Relaxed structures: Pm-3m CsCl(110) on Pm-3m BaSnO3(110)

1 cell of CsCl(110) on 1 of BaSnO3(110), with [001] along [001]; the film is strained by +0.8% and +0.8% in the plane and −0.6% along its normal. The learned potential PET-MAD placed the film on the substrate, for up to three pairs of terminations. DFT then relaxed up to 6 Å on each side of the interface, with the rest of the substrate held and the rest of the film rigid, and the same atoms of each slab alone.

The interface (7 Ba, 7 Cl, 7 Cs, 21 O and 7 Sn atoms), relaxed in r2SCAN+rVV10:
49
Lattice="4.1233 0 0 0 5.8312 0 0 0 53.76" pbc="T T F"
O 2.063 4.471 7.335
Ba 0.001 5.684 8.344
O 0.001 2.621 8.488
Sn 2.063 2.974 8.585
O 2.062 1.304 9.783
O 2.058 4.23 10.156
O 4.123 0.017 11.415
Sn 2.061 5.826 11.419
Ba 4.121 2.889 11.465
O 2.062 1.458 12.888
O 2.062 4.373 12.888
Ba 0 0 14.345
O 0 2.916 14.345
Sn 2.062 2.916 14.345
O 2.062 1.458 15.803
O 2.062 4.373 15.803
O 0 0 17.261
Sn 2.062 0 17.261
Ba 0 2.916 17.261
O 2.062 1.458 18.719
O 2.062 4.373 18.719
Ba 0 0 20.177
O 0 2.916 20.177
Sn 2.062 2.916 20.177
O 2.062 1.458 21.634
O 2.062 4.373 21.634
O 0 0.026 23.107
Ba 0 2.904 23.074
Sn 2.062 5.828 23.098
O 2.062 4.271 24.4
O 2.061 1.34 24.701
O 0 2.721 25.989
Sn 2.061 2.959 25.956
Ba 0 5.791 26.097
O 2.061 4.423 27.223
Cl 2.061 1.276 28.595
Cs 4.123 3.928 29.208
Cs 4.121 1.069 31.899
Cl 2.06 3.995 32.059
Cl 2.059 1.071 34.837
Cs 4.121 3.987 34.837
Cs 4.121 1.071 37.714
Cl 2.059 3.987 37.714
Cl 2.059 1.071 40.591
Cs 4.121 3.987 40.591
Cs 0.006 1.077 43.487
Cl 2.058 3.987 43.509
Cl 2.061 1.067 46.34
Cs 0.003 3.986 46.359

The strained slab of Pm-3m CsCl(110) alone (7 Cl and 7 Cs atoms), relaxed in r2SCAN+rVV10:
14
Lattice="4.1233 0 0 0 5.8312 0 0 0 30.72" pbc="T T F"
Cl 2.051 1.027 6.737
Cs 4.119 3.946 6.713
Cs 4.115 1.03 9.591
Cl 2.053 3.945 9.568
Cl 2.054 1.031 12.484
Cs 4.115 3.947 12.484
Cs 4.115 1.031 15.362
Cl 2.054 3.947 15.362
Cl 2.054 1.031 18.239
Cs 4.115 3.947 18.239
Cs 0.001 1.037 21.135
Cl 2.052 3.947 21.157
Cl 2.055 1.026 23.988
Cs 4.12 3.946 24.007
